Relaxed point defects in Tl2HgSiSe4 (I-42m)

Each is one defect in a periodic cell, named by the atoms that it adds and removes. Nearby atoms may have rearranged, and its site needn't be the most stable one. Unless it was free, the lattice is the bulk crystal's, which may come from another functional.

Hg in place of one Se atom (Hg7Se23Si6Tl12, charge -2), loosely relaxed in r2SCAN+rVV10:
48
Lattice="-7.9688 7.9688 0 7.9688 7.9688 0 3.9844 3.9844 -10.1163" pbc="T T T"
Si 0.17 7.987 -10.075
Tl 4.157 16.232 -10.074
Tl 4.317 7.965 -9.95
Se 6.886 9.619 -9.03
Se 1.431 14.672 -8.797
Se -1.127 9.326 -8.726
Se 1.37 6.722 -8.579
Se 2.688 10.635 -8.177
Se 2.685 18.586 -8.153
Se 5.235 13.269 -8.067
Hg 5.305 5.54 -7.773
Hg 7.074 7.494 -7.109
Hg -0.524 7.581 -6.795
Tl 7.933 11.55 -6.778
Tl -0.037 11.695 -6.742
Si 3.939 11.91 -6.74
Tl 3.456 15.927 -6.729
Si 3.851 3.871 -6.641
Tl 3.536 8.024 -6.547
Se 2.575 13.132 -5.357
Se 2.458 5.152 -5.289
Se -2.799 10.533 -5.272
Se 5.209 10.631 -5.334
Se 9.042 9.078 -4.982
Se 1.148 9.243 -4.866
Se -1.444 6.597 -4.603
Se 6.45 6.499 -4.449
Tl 0.115 3.866 -3.354
Hg 3.996 4.179 -3.383
Si -0.046 7.973 -3.381
Tl -4.141 8.235 -3.428
Si -0.058 15.817 -3.411
Tl 4.028 8.195 -3.307
Tl -0.017 11.922 -3.35
Hg 3.893 12.035 -3.319
Se 1.389 14.521 -2.188
Se 6.779 9.298 -2.062
Se 1.322 6.728 -2.026
Se -1.259 9.282 -1.946
Se -2.474 13.236 -1.492
Se 2.799 2.813 -1.373
Se -2.525 5.214 -1.409
Se 2.78 10.665 -1.253
Tl -3.783 8.101 -0.117
Tl 4.629 8.068 -0.067
Hg -7.11 8.389 -0.106
Hg 0.22 8.039 -0.013
Si -3.783 12.07 -0.015

Hg in place of one Se atom (Hg7Se23Si6Tl12, charge +1, atomic moments summing to 0.5 μB), relaxed in r2SCAN+rVV10:
48
Lattice="-7.9688 7.9688 0 7.9688 7.9688 0 3.9844 3.9844 -10.1163" pbc="T T T"
Tl 4.153 7.904 -10.1
Tl 4.132 15.717 -10.054
Si 0.153 15.984 -10.051
Se -1.224 9.296 -8.79
Se 1.32 6.663 -8.707
Se 6.77 9.294 -8.71
Se 1.346 14.641 -8.631
Hg -2.525 13.39 -8.295
Se 2.644 10.616 -8.161
Se 5.256 13.199 -8.143
Se 2.71 18.628 -8.032
Hg 7.59 7.646 -6.765
Hg -0.379 7.673 -6.828
Si 3.944 11.91 -6.761
Tl 3.622 8.004 -6.714
Tl -0.021 11.67 -6.736
Tl 7.878 11.784 -6.72
Tl 3.801 15.859 -6.696
Si -3.997 11.931 -6.578
Se 5.228 10.633 -5.367
Se 2.602 13.204 -5.412
Se 2.63 5.284 -5.288
Se -2.698 10.649 -5.226
Se 1.257 9.27 -4.903
Se 9.23 9.253 -4.912
Se -1.341 6.657 -4.647
Se 6.594 6.651 -4.604
Tl 0.16 4.019 -3.375
Si 0.05 8.021 -3.405
Si 8.032 8.033 -3.406
Tl -3.971 8.295 -3.394
Tl 4.029 8.296 -3.384
Hg 4.033 12.199 -3.412
Hg 3.996 4.202 -3.279
Tl 0.117 12.02 -3.344
Se 1.379 6.739 -2.024
Se -1.198 9.335 -1.99
Se 6.78 9.33 -1.978
Se 1.386 14.742 -2.008
Se -2.542 5.274 -1.423
Se 2.769 10.726 -1.415
Se -5.157 10.716 -1.321
Se -2.528 13.291 -1.324
Hg -0.384 15.479 -0.162
Tl -3.849 7.984 -0.07
Si -3.869 4.01 -0.024
Hg -0.022 7.852 -0.042
Tl 3.877 8.049 -0.024

Hg in place of one Se atom (Hg7Se23Si6Tl12, charge -1, atomic moments summing to 0.6 μB), loosely relaxed in r2SCAN+rVV10:
48
Lattice="-7.9688 7.9688 0 7.9688 7.9688 0 3.9844 3.9844 -10.1163" pbc="T T T"
Si 0.159 7.987 -10.095
Tl 4.164 16.208 -10.081
Tl 4.206 7.923 -10.039
Se 6.835 9.451 -8.9
Se -1.143 9.334 -8.753
Se 1.37 14.638 -8.758
Se 1.362 6.721 -8.608
Se 2.698 10.642 -8.19
Se 2.804 18.711 -8.201
Se 5.251 13.275 -8.077
Hg 5.397 5.571 -7.784
Hg 7.257 7.545 -6.924
Hg -0.556 7.602 -6.822
Tl 7.955 11.594 -6.785
Tl 3.481 15.972 -6.753
Tl 0.006 11.642 -6.749
Si 3.949 11.921 -6.749
Si 3.89 3.932 -6.587
Tl 3.543 8.035 -6.609
Se 2.583 13.155 -5.375
Se 2.47 5.2 -5.282
Se 5.213 10.627 -5.348
Se -2.792 10.558 -5.242
Se 9.047 9.099 -4.948
Se 1.18 9.222 -4.855
Se -1.419 6.598 -4.621
Se 6.446 6.522 -4.524
Tl 0.067 3.861 -3.368
Hg 3.974 4.201 -3.359
Si -0.026 7.955 -3.373
Tl -4.115 8.205 -3.427
Tl -0.037 11.887 -3.374
Si -0.071 15.829 -3.39
Tl 3.94 8.215 -3.307
Hg 3.888 12.032 -3.343
Se 1.347 14.522 -2.166
Se 1.323 6.683 -2.013
Se -1.247 9.273 -1.951
Se 6.721 9.263 -2.037
Se -2.538 5.218 -1.432
Se -5.178 10.758 -1.414
Se -2.498 13.249 -1.438
Se 2.763 10.671 -1.273
Tl -3.768 8.057 -0.137
Hg -7.121 8.431 -0.112
Hg 0.248 8.036 -0.016
Tl 4.558 8.039 -0.029
Si -3.816 12.017 -0.019

Si in place of one Se atom (Hg6Se23Si7Tl12, charge -2), loosely relaxed in r2SCAN+rVV10:
48
Lattice="-7.9688 7.9688 0 7.9688 7.9688 0 3.9844 3.9844 -10.1163" pbc="T T T"
Si 0.049 8.014 -10.097
Hg 3.873 11.863 -10.071
Tl 4.101 7.966 -10.027
Tl -0.002 12.113 -9.984
Se 6.784 9.395 -8.8
Se 1.335 6.758 -8.671
Se -1.236 9.332 -8.717
Se 1.411 14.778 -8.749
Se 5.283 13.261 -8.162
Si 5.455 5.454 -8.137
Se 2.694 18.612 -8.12
Se 2.717 10.618 -8.016
Si -3.906 12 -6.861
Hg 7.737 7.84 -6.818
Tl 8.029 11.868 -6.78
Tl 4.021 7.742 -6.716
Hg -0.31 7.782 -6.744
Tl -0.186 12.019 -6.71
Si 4.052 11.975 -6.72
Tl 3.815 16.022 -6.725
Se 2.676 5.23 -5.382
Se -2.682 10.636 -5.362
Se 5.345 10.697 -5.312
Se 2.735 13.246 -5.336
Se 1.218 9.186 -4.799
Se 1.253 17.148 -4.805
Se -1.339 14.558 -4.741
Se -1.331 6.573 -4.649
Tl 3.847 7.957 -3.48
Hg -4.145 11.777 -3.442
Tl -0.033 11.775 -3.406
Hg 3.835 11.785 -3.351
Si -0.017 15.869 -3.389
Tl -0.059 3.889 -3.308
Tl -4.03 7.833 -3.3
Si 0.003 7.931 -3.335
Se 6.627 9.217 -2.081
Se -1.305 9.227 -1.965
Se 1.269 14.587 -2.019
Se 1.329 6.692 -1.934
Se 5.292 5.292 -1.55
Se -2.692 5.269 -1.445
Se 2.673 10.641 -1.257
Se -5.234 10.679 -1.319
Tl 4.309 8.009 -0.06
Hg 0.429 0.513 -0.031
Si -3.882 12.046 -0.038
Tl 0.008 12.335 -0.03

Si in place of one Se atom (Hg6Se23Si7Tl12, charge -1, atomic moments summing to 0.4 μB), loosely relaxed in r2SCAN+rVV10:
48
Lattice="-7.9688 7.9688 0 7.9688 7.9688 0 3.9844 3.9844 -10.1163" pbc="T T T"
Si 0.071 7.999 -10.09
Tl 4.07 8.095 -10.074
Hg 3.997 11.997 -10.072
Tl 4.021 16.328 -10.11
Se 6.787 9.387 -8.799
Se 1.384 14.735 -8.765
Se 1.356 6.749 -8.654
Se -1.207 9.335 -8.72
Si 5.397 5.45 -8.092
Se 2.669 10.643 -8.085
Se 5.278 13.253 -8.105
Se 2.675 18.6 -8.115
Hg 7.685 7.785 -6.832
Si -3.95 11.966 -6.821
Tl -0.089 12.039 -6.768
Hg -0.266 7.814 -6.731
Tl 3.921 7.91 -6.722
Tl 8.018 11.788 -6.732
Si 3.992 11.945 -6.722
Tl 3.752 16.002 -6.729
Se 2.674 5.261 -5.383
Se -2.67 10.637 -5.379
Se 5.259 10.635 -5.324
Se 2.663 13.196 -5.327
Se 1.239 9.19 -4.769
Se 1.241 17.147 -4.822
Se -1.345 6.584 -4.674
Se -1.348 14.55 -4.72
Hg -4.125 11.793 -3.45
Tl -0.026 3.898 -3.353
Tl -4.039 7.907 -3.382
Tl 3.869 7.871 -3.352
Tl -0.042 11.806 -3.351
Si -0.011 15.873 -3.386
Si -0.016 7.915 -3.339
Hg 3.811 11.763 -3.335
Se 6.656 9.227 -2.06
Se -1.31 9.23 -1.971
Se 1.294 14.604 -2.014
Se 1.284 6.653 -1.929
Se -2.668 5.246 -1.454
Se -2.655 13.242 -1.541
Se 2.713 2.724 -1.347
Se 2.681 10.625 -1.227
Hg 0.494 0.534 -0.058
Tl -3.888 8.037 -0.017
Tl 4.41 8.012 -0.002
Si -3.893 12.029 -0.046

Si in place of one Hg atom (Hg5Se24Si7Tl12, charge +2), loosely relaxed in r2SCAN+rVV10:
48
Lattice="-7.9688 7.9688 0 7.9688 7.9688 0 3.9844 3.9844 -10.1163" pbc="T T T"
Tl 7.828 11.927 -10.099
Si -3.955 11.97 -10.098
Tl 3.988 15.791 -10.111
Si 0.051 15.953 -10.08
Se 1.336 6.71 -8.755
Se -1.254 9.295 -8.79
Se 6.728 9.251 -8.651
Se -2.738 13.177 -8.552
Se 1.304 14.682 -8.619
Se 2.816 18.734 -8.521
Se 5.294 13.248 -8.167
Se 2.703 10.662 -8.115
Si -3.942 11.974 -6.888
Hg -0.101 7.916 -6.812
Tl 0.086 11.905 -6.772
Tl 7.889 11.979 -6.755
Tl 3.979 15.859 -6.778
Tl 3.912 8.059 -6.748
Si 4.017 11.97 -6.741
Hg 7.846 7.871 -6.605
Se 2.733 5.27 -5.517
Se -2.692 10.698 -5.49
Se 5.304 10.669 -5.354
Se 2.689 13.279 -5.395
Se -1.303 6.653 -4.776
Se 1.309 9.271 -4.846
Se 1.271 17.202 -4.576
Se 6.663 6.68 -4.514
Hg 3.859 3.911 -3.433
Tl -3.923 7.923 -3.355
Si 0.034 7.972 -3.437
Tl -0.025 11.886 -3.356
Hg 3.859 11.904 -3.408
Tl -0.08 4.023 -3.328
Tl 3.914 8.009 -3.335
Si 0.018 15.94 -3.182
Se -1.27 9.268 -2.056
Se 1.323 6.679 -2.042
Se -2.676 5.279 -1.49
Se 6.773 9.171 -1.549
Se 1.221 14.727 -1.539
Se 2.691 10.65 -1.38
Se -2.68 13.231 -1.42
Se -5.249 10.666 -1.349
Si -3.936 4.004 -0.044
Tl 0.057 4.185 -0.001
Hg -0.049 7.923 -0.043
Tl -3.779 8.005 -0.013

Si in place of one Hg atom (Hg5Se24Si7Tl12, charge +1, atomic moments summing to 0.5 μB), relaxed in r2SCAN+rVV10:
48
Lattice="-7.9688 7.9688 0 7.9688 7.9688 0 3.9844 3.9844 -10.1163" pbc="T T T"
Si -3.948 11.975 -10.083
Tl 0.2 11.977 -10.109
Tl 3.975 15.845 -10.112
Si 0.052 15.946 -10.068
Se 1.343 6.7 -8.77
Se -1.252 9.299 -8.78
Se 6.724 9.259 -8.662
Se 1.313 14.685 -8.612
Se -2.708 13.202 -8.511
Se 2.792 18.715 -8.506
Se 5.298 13.264 -8.164
Se 2.707 10.653 -8.097
Si -3.94 11.974 -6.895
Hg -0.111 7.893 -6.818
Tl 3.927 8.028 -6.76
Tl 7.923 11.988 -6.792
Tl 3.99 15.888 -6.773
Tl 0.074 11.904 -6.72
Si 4.024 11.976 -6.747
Hg 7.832 7.847 -6.603
Se 2.743 5.281 -5.523
Se -2.692 10.701 -5.486
Se 5.316 10.683 -5.351
Se 2.699 13.287 -5.391
Se 1.332 9.241 -4.867
Se -1.292 6.628 -4.773
Se 9.218 9.23 -4.571
Se 6.648 6.675 -4.496
Hg 3.84 3.912 -3.425
Tl -3.935 7.94 -3.355
Si 0.039 7.968 -3.447
Tl -0.004 11.885 -3.355
Hg 3.852 11.901 -3.408
Tl -0.084 4.002 -3.34
Tl 3.919 8.055 -3.348
Si 7.97 7.971 -3.161
Se 1.327 6.68 -2.051
Se -1.286 9.29 -2.115
Se 1.222 14.7 -1.551
Se -2.682 5.28 -1.487
Se 6.748 9.189 -1.548
Se 2.678 10.659 -1.371
Se -2.692 13.21 -1.433
Se -5.255 10.651 -1.318
Hg -0.074 7.944 -0.057
Si -3.938 4.005 -0.041
Tl 0.069 4.172 -0.016
Tl 3.876 7.916 -0.018

Tl in place of one Se atom (Hg6Se23Si6Tl13, charge +1), relaxed in r2SCAN+rVV10:
48
Lattice="-7.9688 7.9688 0 7.9688 7.9688 0 3.9844 3.9844 -10.1163" pbc="T T T"
Tl 7.849 11.951 -10.087
Tl 4.074 15.829 -10.078
Si 0.107 15.969 -10.061
Se -1.219 9.286 -8.775
Se 1.361 6.681 -8.742
Se 6.756 9.269 -8.67
Se 1.403 14.665 -8.679
Tl -2.144 13.641 -8.452
Se 2.694 10.655 -8.164
Se 5.308 13.242 -8.152
Se 2.711 18.636 -7.938
Hg -0.131 7.782 -6.79
Si 3.996 11.959 -6.757
Tl 3.75 8.065 -6.696
Tl 8.009 11.936 -6.718
Si -3.834 12.091 -6.693
Hg 0.053 15.867 -6.694
Tl 4.018 15.981 -6.705
Tl 0.058 11.619 -6.649
Se 5.249 10.646 -5.372
Se 2.643 13.251 -5.43
Se 2.715 5.344 -5.32
Se -2.71 10.702 -5.214
Se 1.313 9.274 -4.834
Se 9.269 9.316 -4.772
Se -1.338 6.695 -4.71
Se 6.655 6.697 -4.73
Hg 3.57 3.821 -3.354
Tl -0.085 4.02 -3.39
Si 0.027 8.003 -3.398
Si 7.994 8.012 -3.359
Tl -3.985 8.161 -3.364
Hg 3.723 11.868 -3.436
Tl 4.066 7.951 -3.34
Tl -0.143 12.074 -3.334
Se 1.31 6.683 -2.012
Se -1.236 9.315 -1.997
Se 6.708 9.28 -1.958
Se 1.316 14.701 -1.967
Se -2.667 5.232 -1.509
Se -2.659 13.245 -1.406
Se 2.703 10.628 -1.344
Se -5.267 10.622 -1.202
Hg -0.64 15.283 -0.2
Tl -3.691 7.833 -0.071
Si -3.909 3.981 -0.034
Tl -0.014 4.223 -0.042
Hg 0.059 8.006 -0.033

Tl in place of one Se atom (Hg6Se23Si6Tl13, charge +3), loosely relaxed in r2SCAN+rVV10:
48
Lattice="-7.9688 7.9688 0 7.9688 7.9688 0 3.9844 3.9844 -10.1163" pbc="T T T"
Hg 3.598 19.527 -10.088
Tl 4.123 15.694 -10.042
Se 1.358 6.635 -8.785
Se -1.229 9.237 -8.786
Se 6.706 9.148 -8.692
Tl -2.093 13.815 -8.681
Se 1.305 14.56 -8.699
Se 2.609 10.565 -8.172
Se 5.215 13.157 -8.197
Se 2.525 18.365 -8.038
Hg -0.15 7.66 -6.832
Tl 7.693 11.818 -6.811
Si 3.901 11.887 -6.792
Tl 3.668 7.985 -6.735
Tl -0.067 11.512 -6.702
Hg -0.007 15.704 -6.712
Tl 4.113 15.697 -6.671
Si -4.845 11.049 -5.936
Se 2.549 13.207 -5.484
Se 5.189 10.623 -5.394
Se 2.494 5.164 -5.341
Se -2.82 10.61 -5.141
Se 1.433 17.364 -5.014
Se 1.33 9.269 -4.899
Se -1.318 6.693 -4.694
Se 6.795 6.893 -4.561
Tl 0.052 4.119 -3.457
Hg 3.891 12.17 -3.463
Si 0.074 8.034 -3.422
Hg 4.089 4.693 -3.338
Tl -3.842 8.305 -3.332
Tl 4.121 8.394 -3.338
Tl 0.15 12.136 -3.337
Si 8.149 8.15 -3.198
Se 1.361 6.721 -2.032
Se -1.158 9.371 -2.021
Se 6.886 9.429 -1.813
Se 1.453 14.82 -1.843
Se -2.626 5.263 -1.5
Se -5.163 10.74 -1.409
Se 2.728 10.69 -1.442
Se -2.51 13.315 -1.296
Si -3.902 3.97 -0.056
Tl -0.018 4.225 -0.122
Tl -3.741 7.787 -0.1
Hg -0.097 7.864 -0.078
Tl 3.74 7.986 -0.021
Si -3.866 11.956 -0.001

Tl in place of one Se atom (Hg6Se23Si6Tl13, charge -1), loosely relaxed in r2SCAN+rVV10:
48
Lattice="-7.9688 7.9688 0 7.9688 7.9688 0 3.9844 3.9844 -10.1163" pbc="T T T"
Tl 3.98 8.538 -10.099
Tl 3.939 16.327 -10.08
Hg -2.891 11.876 -10.036
Se 6.888 9.616 -8.819
Se 1.415 6.808 -8.68
Se -1.141 9.348 -8.75
Se 1.264 14.746 -8.703
Tl 5.344 6.068 -8.248
Se 2.709 10.777 -8.18
Se 10.697 10.767 -8.081
Se 5.333 13.363 -8.089
Hg -0.452 7.748 -6.804
Hg 7.532 8.057 -6.792
Tl 0.052 11.854 -6.768
Si 4.029 12.01 -6.766
Si 4.057 4.122 -6.701
Tl 8.15 11.949 -6.722
Tl 3.622 16.096 -6.728
Tl 3.459 8.15 -6.545
Se -2.718 10.62 -5.35
Se 5.292 10.68 -5.392
Se 2.665 13.176 -5.351
Se 2.68 5.227 -5.189
Se 6.558 6.566 -4.82
Se 1.183 9.264 -4.795
Se 1.236 17.095 -4.815
Se -1.317 6.543 -4.684
Tl -4.115 7.624 -3.389
Si -0.013 7.922 -3.384
Hg -4.318 11.351 -3.394
Hg 3.664 11.475 -3.435
Tl -0.306 11.804 -3.434
Si -0.039 15.768 -3.415
Tl -0.012 3.761 -3.288
Tl 4.031 7.76 -3.318
Se 1.251 14.29 -2.258
Se 6.768 9.146 -2.053
Se 1.313 6.71 -1.966
Se -1.326 9.212 -2.004
Se -2.69 5.206 -1.57
Se -2.653 13.186 -1.557
Se 2.661 10.625 -1.204
Se 2.558 2.777 -1.137
Tl -3.667 8.082 -0.125
Hg 0.298 8.33 -0.063
Si -3.876 4.027 -0.029
Si 4.056 4.136 -0.015
Tl 4.669 8.046 -0.041

Tl in place of one Se atom (Hg6Se23Si6Tl13, charge +2, atomic moments summing to 0.5 μB), loosely relaxed in r2SCAN+rVV10:
48
Lattice="-7.9688 7.9688 0 7.9688 7.9688 0 3.9844 3.9844 -10.1163" pbc="T T T"
Tl 7.821 11.943 -10.103
Tl 4.067 15.785 -10.099
Si 0.087 15.938 -10.062
Se 1.369 6.655 -8.767
Se -1.247 9.259 -8.777
Se 6.714 9.209 -8.666
Se 1.323 14.59 -8.663
Tl -2.109 13.76 -8.307
Se 2.696 10.65 -8.177
Se 5.31 13.228 -8.161
Se 2.725 18.619 -7.987
Hg -0.134 7.713 -6.821
Si 3.993 11.941 -6.765
Tl 3.724 8.118 -6.717
Tl 0.089 11.576 -6.689
Tl 7.93 11.888 -6.741
Tl 4.058 15.916 -6.728
Hg 0.171 15.953 -6.668
Si -3.99 11.909 -6.54
Se 2.643 13.26 -5.453
Se 5.252 10.648 -5.365
Se 2.644 5.32 -5.325
Se -2.705 10.651 -5.183
Se 1.292 9.259 -4.858
Se -1.336 6.679 -4.728
Se 6.675 6.717 -4.734
Se 9.307 9.354 -4.74
Tl -0.138 4.022 -3.392
Si 0.015 7.998 -3.404
Tl 4.072 8.032 -3.356
Si 8.006 8.026 -3.366
Tl -4.001 8.066 -3.376
Hg 3.699 11.911 -3.441
Tl -0.095 12.095 -3.353
Hg 3.747 4.083 -3.266
Se 1.316 6.683 -2.028
Se -1.263 9.314 -2.02
Se 6.718 9.3 -1.957
Se 1.332 14.713 -1.962
Se -2.682 5.23 -1.505
Se 2.703 10.622 -1.361
Se -2.633 13.248 -1.363
Se -5.244 10.63 -1.259
Hg 7.482 7.492 -0.155
Tl -0.03 4.208 -0.076
Tl -3.746 7.805 -0.079
Hg 0.064 8.039 -0.058
Si -3.923 3.97 -0.034

Tl in place of one Hg atom (Hg5Se24Si6Tl13, charge +1), relaxed in r2SCAN+rVV10:
48
Lattice="-7.9688 7.9688 0 7.9688 7.9688 0 3.9844 3.9844 -10.1163" pbc="T T T"
Tl 7.844 11.974 -10.109
Tl 4.007 15.823 -10.11
Si 0.05 15.957 -10.1
Se -1.263 9.289 -8.771
Se 1.331 6.694 -8.74
Se 6.703 9.283 -8.729
Se 1.324 14.66 -8.693
Se -2.687 13.224 -8.209
Se 5.291 13.233 -8.177
Se 2.686 10.644 -8.089
Se 2.681 18.603 -8.089
Hg -0.094 7.917 -6.772
Hg 7.859 7.901 -6.74
Tl 3.939 8.007 -6.741
Tl 0.043 11.92 -6.749
Si -3.949 11.959 -6.719
Si 4.02 11.959 -6.741
Tl 7.935 11.979 -6.74
Tl 4.01 15.894 -6.744
Se 2.72 5.3 -5.371
Se 2.703 13.269 -5.388
Se -2.658 10.682 -5.335
Se 5.307 10.667 -5.347
Se 1.316 9.263 -4.815
Se 1.311 17.23 -4.796
Se -1.291 6.668 -4.729
Se -1.298 14.636 -4.693
Hg 3.884 3.934 -3.355
Tl 0.017 4.029 -3.372
Tl 3.974 7.948 -3.361
Tl -3.94 7.998 -3.378
Si 0.044 7.985 -3.391
Tl -0.038 11.942 -3.371
Hg 3.882 11.901 -3.396
Si 0.041 15.959 -3.387
Se 1.324 6.696 -1.98
Se -1.266 9.284 -2.014
Se 6.699 9.298 -1.982
Se 1.329 14.667 -1.946
Se -2.671 5.277 -1.459
Se 2.691 10.652 -1.364
Se -2.66 13.253 -1.407
Se -5.272 10.653 -1.323
Si -3.939 4.001 -0.024
Tl 0.012 4.092 -0.001
Hg -0.115 7.902 -0.014
Tl 7.88 7.913 -0.003
Tl -3.894 7.977 -0.008

Tl in place of one Hg atom (Hg5Se24Si6Tl13, charge -1), loosely relaxed in r2SCAN+rVV10:
48
Lattice="-7.9688 7.9688 0 7.9688 7.9688 0 3.9844 3.9844 -10.1163" pbc="T T T"
Tl 11.395 12.406 -10.054
Tl -0.324 12.013 -10.032
Tl 3.944 16.204 -10.02
Se 1.302 14.645 -8.799
Se 1.284 6.698 -8.731
Se -1.256 9.275 -8.695
Se 6.679 9.277 -8.696
Se 5.263 13.272 -8.287
Se 2.67 10.629 -8.119
Se -2.496 13.168 -7.963
Se 2.795 18.411 -7.85
Tl 8.164 11.91 -6.859
Tl 4.113 7.878 -6.784
Si 4.033 11.984 -6.831
Hg 0.059 15.863 -6.763
Hg -0.014 7.907 -6.71
Si -3.81 11.831 -6.669
Tl 0.087 11.873 -6.613
Tl 4.166 15.865 -6.604
Se 5.34 10.709 -5.465
Se 2.816 5.229 -5.377
Se 2.762 13.258 -5.397
Se -2.542 10.587 -5.202
Se 1.397 9.194 -4.768
Se -1.227 14.575 -4.793
Se 1.446 17.124 -4.82
Se -1.26 6.633 -4.704
Tl 0.21 3.97 -3.524
Tl 4.074 7.723 -3.389
Si 0.049 7.974 -3.365
Si 7.963 8.031 -3.434
Hg 3.98 11.729 -3.436
Hg -3.989 11.801 -3.344
Tl 0.17 12.05 -3.301
Tl -4.024 7.764 -3.228
Se 6.517 9.518 -2.559
Se -1.281 9.348 -2.088
Se 1.243 6.693 -1.889
Se 1.157 14.753 -1.907
Se -2.714 5.274 -1.445
Se 5.245 5.323 -1.397
Se 2.634 10.704 -1.367
Se 2.601 2.733 -1.342
Tl -0.093 4.142 -0.056
Tl 3.642 8.008 -0.055
Si -3.985 4.017 -0.014
Si 3.964 4.02 0
Hg -0.391 8.068 -0.023

One Tl vacancy (Hg16Se64Si16Tl31, charge -1), relaxed in r2SCAN+rVV10:
127
Lattice="-15.9376 0 0 0 -15.9376 0 -7.9688 -7.9688 13.4884" pbc="T T T"
Tl -11.98 -15.932 0.007
Tl -4.018 -8.002 0.001
Se -2.604 -13.266 1.332
Se -13.335 -10.655 1.348
Se -10.694 -13.233 1.387
Se -5.236 -10.683 1.403
Se -10.651 -5.283 1.374
Se -2.691 -5.286 1.373
Se -13.245 -2.69 1.389
Se -5.287 -2.69 1.389
Se -14.565 -14.684 1.992
Se -6.642 -14.634 1.977
Se -9.292 -9.265 1.969
Se -1.392 -9.211 1.992
Se -14.689 -6.662 1.954
Se -6.704 -6.658 1.992
Se -9.239 -1.294 1.985
Se -1.253 -1.305 1.964
Tl -15.955 -11.952 2.911
Tl -3.901 -15.971 3.334
Tl -7.948 -11.953 3.347
Hg -12.025 -11.818 3.347
Tl -12.017 -7.866 3.333
Si -15.887 -15.978 3.365
Tl -11.889 -15.927 3.382
Si -7.937 -15.934 3.368
Hg -3.841 -12.076 3.354
Si -8.005 -7.973 3.367
Si -15.99 -7.928 3.359
Tl -4.028 -7.914 3.387
Tl -15.918 -3.99 3.358
Hg -3.96 -3.981 3.371
Hg -11.904 -3.933 3.368
Tl -7.984 -3.985 3.451
Se -17.187 -14.636 4.718
Se -14.684 -9.271 4.703
Se -6.688 -9.268 4.742
Se -14.61 -17.259 4.779
Se -6.64 -17.23 4.755
Se -9.232 -14.63 4.753
Se -9.29 -6.679 4.77
Se -17.243 -6.636 4.785
Se -13.224 -13.28 5.319
Se -5.282 -13.222 5.343
Se -18.651 -10.611 5.327
Se -13.254 -5.284 5.332
Se -10.636 -18.651 5.396
Se -18.615 -18.608 5.352
Se -10.656 -10.672 5.356
Se -5.299 -5.239 5.377
Tl -15.933 -11.94 6.503
Tl -15.916 -19.898 6.724
Tl -12 -15.982 6.749
Hg -7.971 -15.959 6.746
Hg -15.952 -15.889 6.733
Tl -4.035 -15.911 6.718
Si -11.951 -11.999 6.73
Tl -7.953 -11.935 6.741
Si -3.992 -11.912 6.726
Hg -15.893 -8 6.731
Tl -11.943 -8.005 6.718
Hg -7.918 -7.918 6.744
Si -19.922 -19.883 6.758
Tl -19.912 -7.957 6.755
Si -11.959 -4.031 6.756
Tl -7.959 -19.9 6.966
Se -13.248 -18.643 8.132
Se -10.642 -13.273 8.128
Se -18.605 -13.217 8.086
Se -13.266 -10.696 8.104
Se -5.286 -10.648 8.145
Se -18.619 -5.265 8.125
Se -5.26 -18.587 8.163
Se -10.677 -5.318 8.157
Se -17.207 -17.24 8.727
Se -14.611 -14.646 8.718
Se -6.655 -14.612 8.703
Se -17.265 -9.256 8.712
Se -9.28 -9.293 8.695
Se -14.67 -6.66 8.731
Se -9.221 -17.232 8.761
Se -6.72 -6.662 8.776
Tl -15.941 -11.963 10.009
Hg -19.991 -20.033 10.135
Tl -15.932 -19.93 10.12
Hg -11.829 -19.78 10.123
Tl -19.856 -15.892 10.088
Si -15.903 -15.945 10.109
Tl -11.868 -15.855 10.133
Si -7.925 -15.901 10.123
Hg -19.879 -11.959 10.11
Tl -7.98 -11.966 10.118
Hg -11.922 -11.921 10.108
Tl -19.977 -8.008 10.135
Si -15.977 -7.964 10.109
Tl -12.002 -7.953 10.084
Si -8.02 -8.015 10.125
Tl -7.981 -19.924 10.565
Se -9.347 -22.664 11.498
Se -17.26 -22.603 11.51
Se -22.522 -17.194 11.48
Se -14.606 -17.241 11.497
Se -17.202 -14.639 11.493
Se -9.222 -14.632 11.527
Se -22.646 -9.284 11.516
Se -14.67 -9.271 11.481
Se -21.307 -21.226 12.129
Se -13.212 -21.189 12.075
Se -18.667 -18.642 12.09
Se -10.575 -18.613 12.142
Se -21.215 -13.249 12.088
Se -13.256 -13.248 12.085
Se -18.623 -10.646 12.107
Se -10.661 -10.647 12.109
Hg -15.922 -23.869 13.481
Tl -11.99 -23.89 13.468
Hg -23.894 -23.713 13.484
Si -19.975 -19.929 13.483
Tl -15.921 -19.909 13.478
Si -11.911 -19.925 13.483
Hg -23.899 -16.169 13.484
Tl -19.937 -15.965 13.467
Hg -15.914 -15.953 13.481
Si -19.926 -11.957 13.483
Si -11.965 -11.959 13.483
Tl -23.891 -11.947 13.484
Tl -15.934 -11.936 13.473
